Relaxed structures from a DFT study of a Si vacancy near the interface of SiO2 on the polar faces of 4H-SiC

They can include metastable forms and reference structures, such as a clean host or a free molecule. Learned potentials proposed many of the starting structures, and made any amorphous part.

A periodic cell (C91H8O63Si119, net moment 2 μB), relaxed in r2SCAN:
281
Lattice="11.0972 0 0 -0.4268 11.089 0 -0.8096 0.6209 25.9901" pbc="T T T"
C 4.066 4.654 0.508
C 3.175 7.646 0.63
C 7.965 1.061 0.749
C 4.94 1.655 0.654
C 0.976 5.324 0.74
C 6.163 6.882 0.703
C 8.279 9.048 0.706
C 10.852 0.135 0.773
C 1.884 2.409 0.776
C 10.017 3.075 0.8
C 7.045 3.913 0.796
C 9.19 6.089 0.828
C 0.187 8.311 0.81
C 5.308 9.836 0.787
C 2.321 10.584 0.765
Si 3.63 2.919 1.239
Si 2.759 5.874 1.176
Si 5.744 5.149 1.299
Si 4.885 8.105 1.336
Si 1.901 8.84 1.347
Si 7.037 10.339 1.279
Si 1.461 0.685 1.386
Si 6.604 2.197 1.361
Si 0.604 3.608 1.408
Si 8.75 4.343 1.415
Si -0.22 6.609 1.448
Si 7.858 7.342 1.358
Si 9.985 9.521 1.384
Si 4.04 11.064 1.365
Si 9.635 1.389 1.508
C 2.755 5.864 3.133
C 3.624 2.919 3.167
C 5.734 5.13 3.2
C 7.883 7.337 3.239
C 4.89 8.09 3.222
C 1.913 8.827 3.237
C 7.039 10.327 3.202
C 4.043 11.059 3.242
C 1.47 0.695 3.265
C 9.604 1.418 3.344
C 6.607 2.175 3.25
C 0.615 3.646 3.294
C 8.754 4.389 3.294
C -0.214 6.604 3.303
C 10.002 9.544 3.266
Si 5.314 3.404 3.848
Si 2.346 4.147 3.832
Si 4.455 6.359 3.826
Si 6.18 0.449 3.867
Si 3.189 1.198 3.858
Si 0.213 1.924 3.933
Si 8.309 2.67 3.919
Si 7.442 5.616 3.864
Si 1.502 7.095 3.863
Si 9.584 7.826 3.901
Si 6.606 8.582 3.853
Si 3.62 9.328 3.862
Si 0.623 10.05 3.881
Si 8.729 10.779 3.904
Si 10.456 4.901 3.95
C 5.314 3.39 5.747
C 2.347 4.143 5.742
C 7.438 5.612 5.749
C 4.462 6.355 5.727
C 3.632 9.324 5.75
C 6.184 0.432 5.759
C 3.188 1.185 5.759
C 0.202 1.931 5.805
C 8.311 2.688 5.811
C 1.516 7.102 5.762
C 9.574 7.842 5.781
C 6.612 8.562 5.767
C 0.625 10.048 5.772
C 8.723 10.794 5.78
C 10.461 4.944 5.872
Si 1.482 0.687 6.401
Si 9.58 1.432 6.399
Si 6.594 2.155 6.387
Si 3.614 2.902 6.39
Si 0.643 3.664 6.403
Si 8.732 4.436 6.433
Si 5.728 5.117 6.363
Si 2.774 5.857 6.383
Si 7.886 7.306 6.405
Si 4.896 8.074 6.372
Si 1.935 8.824 6.373
Si 9.999 9.567 6.388
Si 7.025 10.284 6.402
Si 4.048 11.041 6.389
Si -0.185 6.728 6.5
C 5.711 5.094 8.243
C 1.474 0.664 8.287
C 9.566 1.437 8.267
C 6.583 2.118 8.265
C 3.607 2.875 8.287
C 0.644 3.632 8.271
C 8.696 4.536 8.33
C 2.791 5.836 8.274
C 7.93 7.171 8.313
C 4.898 8.056 8.261
C 1.931 8.788 8.25
C 9.996 9.541 8.259
C 7.029 10.242 8.288
C 4.036 11.013 8.284
Si 0.193 8.231 8.723
Si 7.877 0.903 8.917
Si 4.878 1.64 8.941
Si 1.904 2.391 8.932
Si 10.027 3.174 8.873
Si 6.969 3.858 8.851
Si 4.032 4.59 8.922
Si 1.109 5.325 8.938
C 8.756 5.996 8.939
Si 6.151 6.8 8.895
Si 3.199 7.555 8.906
Si 8.314 8.978 8.904
Si 5.311 9.771 8.918
Si 2.325 10.511 8.907
Si -0.672 11.273 8.902
C 9.072 6.057 10.452
C 10.045 3.074 10.722
C 6.951 3.816 10.694
C 0.167 8.233 10.669
C 7.867 0.901 10.824
C 1.897 2.382 10.832
C 4.024 4.585 10.826
C 1.056 5.302 10.827
C 6.134 6.803 10.782
C 3.181 7.541 10.808
C 8.281 9.016 10.785
C 5.297 9.762 10.82
C 2.309 10.495 10.79
C -0.678 11.249 10.786
C 4.862 1.624 10.868
Si 8.703 4.323 11.069
Si -0.302 6.516 11.268
Si 7.857 7.265 11.346
Si 10.005 9.502 11.345
Si 1.459 0.647 11.405
Si 9.579 1.4 11.446
Si 5.752 5.068 11.398
Si 1.866 8.758 11.369
Si 7.009 10.255 11.431
Si 6.586 2.135 11.452
Si 3.587 2.877 11.504
Si 0.597 3.592 11.465
Si 2.757 5.819 11.459
Si 4.882 8.039 11.458
Si 4.004 10.97 11.473
C 8.721 4.34 12.795
C -0.327 6.508 13.201
C 7.885 7.243 13.246
C 10.009 9.527 13.223
C 1.462 0.653 13.26
C 5.796 5.059 13.276
C 1.848 8.764 13.255
C 7.007 10.255 13.318
C 9.571 1.431 13.42
C 6.605 2.154 13.383
C 0.55 3.603 13.413
C 2.765 5.836 13.362
C 4.901 8.031 13.398
C 4.003 10.953 13.395
C 3.569 2.896 13.466
Si 10.178 4.78 13.819
Si 7.618 5.421 13.786
Si 1.376 7.041 13.845
Si 9.579 7.787 13.8
Si 8.344 2.867 13.858
Si 4.535 6.279 13.928
Si 6.649 8.501 13.943
Si 0.6 10.016 13.867
Si 8.72 10.749 13.906
Si 6.155 0.402 13.961
Si 3.148 1.12 13.96
Si 0.21 1.849 13.991
Si 5.333 3.39 13.969
Si 2.232 4.171 14.047
Si 3.529 9.186 14.012
C 8.709 4.395 15.123
H 1.164 7.095 15.291
O 9.536 7.906 15.436
O 0.654 10.181 15.517
O 8.741 10.479 15.536
O 6.046 0.409 15.578
O 2.943 0.996 15.591
O 5.495 3.605 15.602
O 4.778 6.148 15.558
O 6.989 8.524 15.574
O 3.288 8.912 15.628
O 0.412 1.629 15.652
O 1.985 4.445 15.666
Si 8.491 8.966 16.103
Si 1.515 0.512 16.213
H 8.694 4.429 16.21
Si 5.174 4.898 16.525
Si 6.207 0.732 17.139
H 10.384 1.721 17.09
Si 2.384 5.113 17.097
O 2.415 6.73 17.066
Si 3.056 8.224 17.095
O 7.434 1.768 17.31
O 3.868 4.561 17.418
O 4.869 1.442 17.735
O 6.268 5.265 17.651
O 8.759 8.921 17.671
O 4.522 8.167 17.766
O 1.212 11.478 17.815
O 6.065 10.39 17.861
O 9.999 1.506 17.952
O 2.072 9.08 18.057
O 1.49 4.569 18.333
Si 8.592 2.139 18.378
O 8.717 3.761 18.505
Si 5.563 9.046 18.622
O 8.946 6.464 18.693
Si 8.384 7.97 18.92
Si 1.469 10.305 18.932
O 6.77 8.046 19.018
Si 4.547 2.198 19.138
Si 5.877 5.021 19.248
O 2.985 2.588 19.283
O 5.483 3.465 19.406
Si 8.697 5.06 19.477
O 0.054 10.006 19.64
Si 1.876 3.692 19.658
H 4.827 5.918 19.723
O 8.144 1.451 19.775
O 4.845 9.525 19.976
O 7.222 5.214 20.13
O 0.523 2.984 20.202
O 2.501 10.647 20.157
O 4.966 1.14 20.277
O 9.033 8.584 20.254
O 9.794 4.854 20.639
Si 4.054 10.743 20.663
Si 10.077 9.684 20.805
O 2.427 4.644 20.881
Si 8.657 1.161 21.274
Si -0.522 3.592 21.298
O 9.237 10.977 21.299
O 9.517 2.464 21.732
O 1.053 6.699 21.758
O -0.241 9.024 22.064
O 7.338 0.929 22.207
Si 1.647 5.245 22.179
O 4.516 10.658 22.217
O 0.402 4.218 22.497
Si 0.2 7.646 22.758
Si 5.611 11.521 23.064
O 9.972 6.808 23.214
O 2.531 5.504 23.512
O 5.207 1.568 23.827
O 1.154 7.938 24.041
O 8.834 4.482 24.113
O 4.14 3.719 24.235
O 9.771 2.061 24.332
O 5.08 6.014 24.313
O 3.943 8.21 24.274
O 6.687 8.262 24.286
O 2.388 10.143 24.341
O 8.708 10.405 24.34
O 6.156 10.663 24.308
O 0 11.261 24.342
O 2.619 1.615 24.381
Si 9.595 5.896 24.487
Si 3.685 5.191 24.611
Si 4.082 2.222 24.758
Si 5.326 7.535 24.826
Si 2.447 8.586 24.769
Si 7.319 9.691 24.842
Si 1.5 11.346 24.913
Si 9.634 11.652 24.898
Si 8.801 3.146 25.061
O 7.448 2.162 25.338
O -0.088 5.685 25.301
O 8.555 6.784 25.369
H 0.981 3.053 25.672
H 6.279 4.523 25.691
H -0.644 8.881 25.705
H 4.47 10.468 25.685

A periodic cell (C91H8O63Si119, charge -1, net moment 3 μB), relaxed in r2SCAN:
281
Lattice="11.0972 0 0 -0.4268 11.089 0 -0.8096 0.6209 25.9901" pbc="T T T"
C 4.054 4.613 0.507
C 4.925 1.613 0.646
C 3.164 7.602 0.629
C 7.955 1.018 0.733
C 0.966 5.278 0.729
C 6.152 6.839 0.7
C 8.27 9.003 0.699
C 10.845 0.086 0.761
C 1.879 2.359 0.759
C 10.009 3.029 0.784
C 7.027 3.867 0.776
C 9.177 6.043 0.814
C 0.176 8.264 0.802
C 5.298 9.792 0.779
C 2.311 10.536 0.756
Si 3.618 2.875 1.239
Si 2.747 5.83 1.178
Si 6.591 2.152 1.35
Si 5.734 5.106 1.301
Si 4.872 8.062 1.337
Si 1.888 8.794 1.346
Si 7.028 10.297 1.273
Si 1.453 0.637 1.382
Si 0.599 3.556 1.389
Si 8.731 4.294 1.395
Si -0.232 6.56 1.441
Si 7.848 7.297 1.357
Si 9.977 9.474 1.38
Si 4.028 11.018 1.363
Si 9.627 1.341 1.496
C 2.744 5.818 3.126
C 6.588 2.125 3.232
C 3.613 2.874 3.162
C 5.723 5.087 3.197
C 7.87 7.292 3.235
C 4.871 8.046 3.215
C 1.898 8.78 3.23
C 7.029 10.286 3.187
C 4.028 11.009 3.238
C 1.462 0.642 3.258
C 9.597 1.361 3.327
C 0.611 3.585 3.263
C 8.729 4.33 3.262
C -0.229 6.544 3.29
C 9.993 9.493 3.257
Si 5.305 3.362 3.846
Si 2.333 4.102 3.827
Si 4.442 6.316 3.831
Si 6.586 8.544 3.843
Si 6.166 0.402 3.862
Si 3.179 1.152 3.858
Si 0.204 1.871 3.924
Si 8.293 2.607 3.896
Si 10.435 4.818 3.906
Si 7.435 5.567 3.869
Si 1.488 7.046 3.859
Si 9.575 7.776 3.899
Si 3.6 9.28 3.87
Si 0.611 9.999 3.885
Si 8.72 10.723 3.901
C 6.164 0.387 5.75
C 5.308 3.356 5.742
C 2.337 4.101 5.734
C 4.446 6.317 5.731
C 1.483 7.046 5.746
C 6.585 8.535 5.733
C 3.179 1.147 5.757
C 0.195 1.872 5.794
C 8.291 2.605 5.766
C 10.432 4.821 5.779
C 7.439 5.566 5.755
C 9.578 7.778 5.775
C 3.6 9.276 5.761
C 0.614 10.003 5.775
C 8.719 10.724 5.776
Si 1.475 0.642 6.405
Si 9.57 1.367 6.388
Si 6.583 2.109 6.378
Si 3.608 2.869 6.387
Si 0.631 3.607 6.389
Si 8.725 4.346 6.429
Si 5.727 5.089 6.369
Si 2.751 5.822 6.392
Si -0.243 6.545 6.405
Si 7.872 7.287 6.398
Si 4.883 8.04 6.381
Si 1.897 8.768 6.399
Si 10.003 9.499 6.408
Si 7.01 10.244 6.401
Si 4.032 10.998 6.392
C 5.718 5.088 8.248
C -0.085 6.593 8.229
C 7.761 7.403 8.219
C 1.478 0.647 8.291
C 9.581 1.344 8.254
C 6.557 2.088 8.254
C 3.609 2.862 8.282
C 0.644 3.601 8.264
C 8.693 4.193 8.254
C 2.756 5.815 8.289
C 4.871 8.04 8.275
C 1.899 8.782 8.287
C 10.01 9.51 8.288
C 7.01 10.262 8.291
C 4.027 10.994 8.286
Si 10.037 3.072 8.833
Si 6.98 3.826 8.818
Si 7.869 0.897 8.908
Si 4.872 1.624 8.934
Si 1.907 2.379 8.92
Si 4.029 4.588 8.915
Si 1.029 5.323 8.93
Si 6.176 6.804 8.905
Si 3.176 7.546 8.921
Si 0.178 8.272 8.918
Si 8.304 9.011 8.917
Si 5.307 9.76 8.923
Si 2.328 10.501 8.916
Si -0.664 11.233 8.908
C 10.06 3.05 10.702
C 6.952 3.814 10.677
C 7.876 0.913 10.822
C 1.908 2.4 10.823
C 4.034 4.602 10.821
C 1.051 5.337 10.841
C 6.166 6.826 10.804
C 3.19 7.563 10.832
C 0.197 8.297 10.806
C 8.299 9.049 10.811
C 5.308 9.778 10.834
C 2.327 10.519 10.806
C -0.664 11.258 10.799
C 4.873 1.637 10.864
Si 8.712 4.281 10.886
C 9.146 6.029 11.18
Si 1.471 0.67 11.408
Si 9.587 1.407 11.444
Si 6.601 2.148 11.444
Si 0.603 3.612 11.444
Si 5.767 5.087 11.376
Si 7.865 7.334 11.446
Si 1.9 8.8 11.429
Si 10.016 9.536 11.411
Si 7.018 10.279 11.449
Si 3.6 2.896 11.494
Si 2.765 5.84 11.462
Si -0.219 6.585 11.461
Si 4.901 8.058 11.474
Si 4.018 10.994 11.48
C 8.921 5.072 12.442
C 5.825 5.091 13.246
C 1.48 0.694 13.269
C 1.899 8.83 13.307
C 10.025 9.573 13.284
C 7.014 10.317 13.349
C 9.6 1.452 13.391
C 6.605 2.184 13.357
C 0.562 3.638 13.382
C 2.801 5.876 13.371
C -0.197 6.612 13.384
C 7.863 7.378 13.356
C 4.919 8.077 13.428
C 4.016 10.996 13.408
C 3.585 2.938 13.465
Si 10.223 4.867 13.71
Si 7.644 5.516 13.664
Si 5.36 3.431 13.943
Si 4.572 6.311 13.919
Si 1.478 7.122 13.949
Si 9.604 7.844 13.89
Si 0.625 10.064 13.893
Si 8.739 10.788 13.933
Si 6.153 0.449 13.967
Si 3.163 1.167 13.965
Si 0.223 1.892 13.977
Si 2.241 4.216 14.034
Si 6.645 8.588 14.019
Si 3.563 9.241 14.044
Si 8.275 2.553 14.231
C 8.711 4.366 14.815
H 1.384 7.218 15.396
O 9.523 7.98 15.527
O 0.676 10.23 15.544
O 6.025 0.466 15.59
O 2.95 1.057 15.601
O 0.415 1.678 15.649
O 5.553 3.632 15.581
O 4.801 6.164 15.554
O 8.755 10.558 15.574
O 1.978 4.5 15.658
O 6.962 8.65 15.662
O 3.343 8.969 15.672
H 8.691 4.398 15.905
Si 1.523 0.57 16.222
Si 8.481 9.059 16.16
Si 5.195 4.909 16.508
H 10.336 1.715 17.047
Si 2.408 5.132 17.095
O 2.474 6.747 17.14
Si 3.086 8.256 17.12
Si 6.183 0.769 17.151
O 7.379 1.827 17.369
O 3.885 4.541 17.388
O 6.276 5.282 17.648
O 8.759 9.016 17.732
O 1.64 0.431 17.828
O 4.834 1.457 17.752
O 4.545 8.191 17.802
O 9.971 1.523 17.924
O 6.061 10.435 17.88
O 2.088 9.114 18.073
O 1.509 4.582 18.327
Si 8.584 2.176 18.382
O 8.735 3.8 18.488
Si 5.578 9.086 18.642
O 8.951 6.51 18.696
Si 8.395 8.018 18.945
Si 1.477 10.341 18.937
O 6.783 8.089 19.053
Si 4.541 2.223 19.152
Si 5.879 5.045 19.239
O 2.981 2.604 19.31
O 5.476 3.493 19.413
Si 8.702 5.096 19.464
Si 1.873 3.715 19.659
H 4.831 5.944 19.71
O 0.068 10.031 19.662
O 8.167 1.493 19.792
O 4.855 9.562 19.994
O 7.226 5.237 20.119
O 0.513 3.013 20.196
O 2.508 10.686 20.164
O 4.976 1.174 20.297
O 9.049 8.6 20.291
O 9.79 4.882 20.636
Si 4.059 10.777 20.675
Si -1.004 9.708 20.827
O 2.423 4.667 20.882
Si 8.668 1.186 21.289
Si -0.528 3.621 21.296
O 9.254 11.005 21.314
O 9.52 2.493 21.747
O 1.045 6.714 21.757
O -0.237 9.036 22.089
O 7.348 0.938 22.217
Si 1.645 5.263 22.18
O 4.513 10.68 22.228
O 0.4 4.237 22.497
Si 0.182 7.643 22.767
Si 5.622 11.524 23.076
O 9.957 6.791 23.207
O 2.527 5.519 23.512
O 5.222 1.569 23.844
O 8.837 4.442 24.097
O 1.13 7.91 24.057
O 4.076 3.684 24.217
O 9.767 2.013 24.32
O 5.075 5.968 24.312
O 3.928 8.157 24.27
O 6.666 8.23 24.277
O 2.386 10.096 24.335
O 8.703 10.357 24.33
O 6.159 10.637 24.3
O -0.005 11.215 24.332
O 2.617 1.558 24.363
Si 9.586 5.863 24.475
Si 3.669 5.163 24.615
Si 4.064 2.19 24.757
Si 5.315 7.491 24.826
Si 2.436 8.542 24.776
Si 7.31 9.652 24.839
Si 1.494 11.296 24.908
Si 9.629 11.604 24.892
Si 8.799 3.104 25.049
O 7.446 2.121 25.322
O -0.097 5.652 25.285
O 8.537 6.743 25.353
H 0.987 2.992 25.654
H 6.25 4.476 25.672
H -0.653 8.836 25.697
H 4.456 10.423 25.677

A periodic cell (C91H8O63Si119, charge -2, net moment 2 μB), relaxed in r2SCAN:
281
Lattice="11.0972 0 0 -0.4268 11.089 0 -0.8096 0.6209 25.9901" pbc="T T T"
C 4.058 4.614 0.513
C 3.166 7.602 0.633
C 7.957 1.019 0.74
C 4.929 1.613 0.652
C 0.968 5.279 0.739
C 6.155 6.839 0.707
C 8.271 9.002 0.704
C 10.845 0.087 0.768
C 1.879 2.361 0.767
C 10.01 3.031 0.792
C 7.031 3.868 0.786
C 9.179 6.043 0.825
C 0.177 8.261 0.808
C 5.3 9.792 0.782
C 2.312 10.537 0.76
Si 3.62 2.876 1.249
Si 2.749 5.83 1.19
Si 5.738 5.106 1.315
Si 4.874 8.062 1.346
Si 7.029 10.297 1.282
Si 1.454 0.638 1.391
Si 6.595 2.153 1.363
Si 0.6 3.558 1.405
Si 8.734 4.295 1.414
Si 7.851 7.295 1.371
Si 1.888 8.794 1.355
Si 9.979 9.473 1.39
Si 4.03 11.018 1.37
Si 9.627 1.343 1.508
Si -0.231 6.559 1.456
C 2.747 5.819 3.129
C 6.592 2.126 3.241
C 3.615 2.875 3.166
C 5.729 5.088 3.207
C 7.873 7.29 3.245
C 4.873 8.046 3.218
C 1.9 8.78 3.233
C 7.03 10.285 3.189
C 4.03 11.01 3.24
C 1.463 0.644 3.262
C 9.597 1.364 3.335
C 0.61 3.589 3.275
C 8.732 4.331 3.277
C -0.228 6.543 3.3
C 9.996 9.493 3.26
Si 2.334 4.103 3.838
Si 4.444 6.316 3.841
Si 6.168 0.402 3.869
Si 3.181 1.153 3.866
Si 0.205 1.872 3.935
Si 8.296 2.612 3.923
Si 5.307 3.362 3.857
Si 10.432 4.822 3.939
Si 7.443 5.565 3.895
Si 1.489 7.047 3.874
Si 9.58 7.776 3.915
Si 6.588 8.543 3.852
Si 3.601 9.279 3.877
Si 0.614 10 3.893
Si 8.722 10.723 3.909
C 6.165 0.384 5.749
C 5.309 3.355 5.747
C 2.337 4.102 5.738
C 4.448 6.317 5.734
C 1.483 7.048 5.748
C 6.587 8.535 5.736
C 3.181 1.147 5.759
C 0.196 1.872 5.798
C 8.294 2.612 5.789
C 10.427 4.826 5.809
C 7.447 5.565 5.781
C 9.583 7.782 5.78
C 3.602 9.275 5.762
C 0.617 10.004 5.777
C 8.72 10.722 5.776
Si 1.476 0.643 6.411
Si 9.57 1.363 6.396
Si 6.583 2.105 6.386
Si 3.608 2.871 6.393
Si 0.628 3.612 6.402
Si 5.73 5.09 6.379
Si 2.749 5.826 6.4
Si 7.882 7.291 6.409
Si 4.885 8.039 6.386
Si 1.899 8.765 6.408
Si 10.006 9.498 6.416
Si 7.012 10.244 6.405
Si 4.033 10.996 6.397
Si 8.728 4.351 6.518
Si -0.242 6.553 6.464
C 5.72 5.08 8.249
C 7.762 7.42 8.224
C 1.481 0.649 8.293
C 9.588 1.317 8.253
C 6.536 2.064 8.252
C 3.606 2.862 8.283
C 0.636 3.604 8.264
C 8.678 4.173 8.346
C 2.754 5.812 8.291
C -0.143 6.599 8.261
C 4.876 8.036 8.276
C 1.907 8.792 8.29
C 10.019 9.507 8.288
C 7.011 10.262 8.291
C 4.025 10.989 8.287
Si 10.025 3.043 8.825
Si 6.971 3.789 8.814
Si 7.869 0.895 8.904
Si 4.865 1.616 8.933
Si 1.9 2.387 8.917
Si 4.026 4.591 8.912
Si 0.994 5.356 8.913
Si 6.183 6.797 8.905
Si 3.174 7.545 8.916
Si 0.18 8.242 8.902
Si 8.313 9.017 8.914
Si 5.309 9.758 8.921
Si 2.329 10.499 8.914
Si -0.659 11.222 8.905
C 10.063 3.055 10.69
C 6.945 3.817 10.667
Si 8.725 4.347 10.708
C 7.876 0.918 10.818
C 1.91 2.402 10.82
C 4.03 4.604 10.817
C 1.049 5.343 10.835
C 6.167 6.828 10.802
C 3.191 7.565 10.829
C 0.204 8.308 10.8
C 8.301 9.06 10.808
C 5.31 9.78 10.832
C 2.33 10.523 10.806
C -0.663 11.263 10.798
C 4.875 1.639 10.863
C 9.149 6.056 11.16
Si 1.471 0.674 11.402
Si 9.586 1.425 11.433
Si 6.608 2.161 11.436
Si 0.598 3.617 11.425
Si 5.767 5.082 11.363
Si -0.221 6.597 11.437
Si 7.87 7.344 11.434
Si 1.899 8.803 11.421
Si 10.022 9.54 11.402
Si 7.021 10.286 11.443
Si 3.599 2.898 11.485
Si 2.759 5.84 11.45
Si 4.901 8.057 11.466
Si 4.02 10.997 11.475
C 8.909 5.047 12.372
C 5.821 5.089 13.237
C 1.479 0.693 13.268
C 7.863 7.372 13.345
C 1.899 8.828 13.305
C 10.024 9.571 13.28
C 7.014 10.315 13.346
C 9.598 1.451 13.386
C 6.604 2.182 13.353
C 0.56 3.637 13.37
C 2.799 5.875 13.366
C -0.203 6.608 13.367
C 4.918 8.076 13.424
C 4.016 10.995 13.407
C 3.583 2.937 13.461
Si 7.652 5.502 13.612
Si 10.206 4.861 13.654
Si 5.36 3.43 13.932
Si 4.571 6.308 13.907
Si 1.469 7.117 13.935
Si 9.602 7.836 13.874
Si 0.624 10.061 13.886
Si 8.74 10.788 13.923
Si 6.155 0.449 13.959
Si 3.162 1.167 13.958
Si 0.22 1.895 13.966
Si 2.236 4.215 14.021
Si 6.646 8.581 14.008
Si 3.562 9.239 14.035
Si 8.277 2.558 14.215
C 8.71 4.368 14.776
H 1.378 7.214 15.385
O 4.795 6.164 15.549
O 9.523 7.973 15.517
O 0.676 10.228 15.542
O 6.026 0.464 15.587
O 2.95 1.058 15.599
O 0.412 1.677 15.646
O 5.549 3.629 15.576
O 8.755 10.555 15.569
O 1.983 4.495 15.655
O 6.962 8.646 15.657
O 3.346 8.971 15.671
H 8.698 4.42 15.865
Si 8.483 9.053 16.144
Si 1.521 0.57 16.21
Si 5.195 4.909 16.495
H 10.332 1.705 17.033
Si 6.18 0.769 17.143
Si 2.411 5.131 17.084
O 2.473 6.746 17.14
Si 3.085 8.255 17.111
O 7.372 1.828 17.378
O 3.889 4.545 17.389
O 6.277 5.281 17.64
O 4.83 1.456 17.749
O 8.76 9.011 17.721
O 1.639 0.431 17.822
O 4.541 8.19 17.806
O 9.971 1.525 17.915
O 6.056 10.437 17.881
O 2.088 9.111 18.07
O 1.513 4.585 18.324
Si 8.585 2.174 18.378
O 8.737 3.798 18.495
Si 5.577 9.086 18.637
O 8.952 6.51 18.699
Si 8.396 8.02 18.935
Si 1.48 10.342 18.928
O 6.784 8.091 19.049
Si 4.541 2.224 19.147
Si 5.876 5.046 19.227
O 2.98 2.605 19.312
O 5.475 3.494 19.411
Si 8.698 5.096 19.465
Si 1.874 3.719 19.655
H 4.829 5.946 19.7
O 0.075 10.032 19.664
O 8.175 1.489 19.791
O 4.861 9.562 19.996
O 7.221 5.239 20.114
O 0.511 3.02 20.192
O 2.513 10.689 20.155
O 4.979 1.177 20.293
O 9.05 8.605 20.282
O 9.783 4.883 20.642
Si 4.063 10.779 20.671
Si -1.001 9.706 20.825
O 2.424 4.668 20.882
Si 8.672 1.184 21.29
Si -0.528 3.623 21.296
O 9.26 11.003 21.316
O 9.524 2.492 21.747
O 1.044 6.71 21.761
O -0.24 9.029 22.087
O 7.35 0.939 22.215
Si 1.648 5.261 22.184
O 4.514 10.684 22.225
O 0.402 4.234 22.496
Si 0.183 7.639 22.773
Si 5.624 11.525 23.078
O 9.958 6.789 23.215
O 2.531 5.515 23.515
O 5.224 1.571 23.844
O 8.842 4.44 24.102
O 1.135 7.909 24.057
O 4.077 3.683 24.221
O 9.766 2.013 24.325
O 5.075 5.969 24.315
O 3.93 8.158 24.275
O 6.666 8.231 24.281
O 2.383 10.095 24.337
O 8.703 10.359 24.335
O 6.162 10.636 24.298
O -0.004 11.219 24.335
O 2.623 1.555 24.366
Si 9.587 5.862 24.487
Si 3.671 5.162 24.626
Si 4.068 2.191 24.767
Si 5.316 7.491 24.837
Si 2.438 8.542 24.785
Si 7.311 9.652 24.848
Si 1.495 11.297 24.916
Si 9.63 11.606 24.902
Si 8.801 3.105 25.061
O 7.447 2.123 25.328
O -0.095 5.657 25.292
O 8.533 6.736 25.361
H 0.984 2.997 25.663
H 6.257 4.479 25.683
H -0.653 8.831 25.703
H 4.457 10.422 25.68
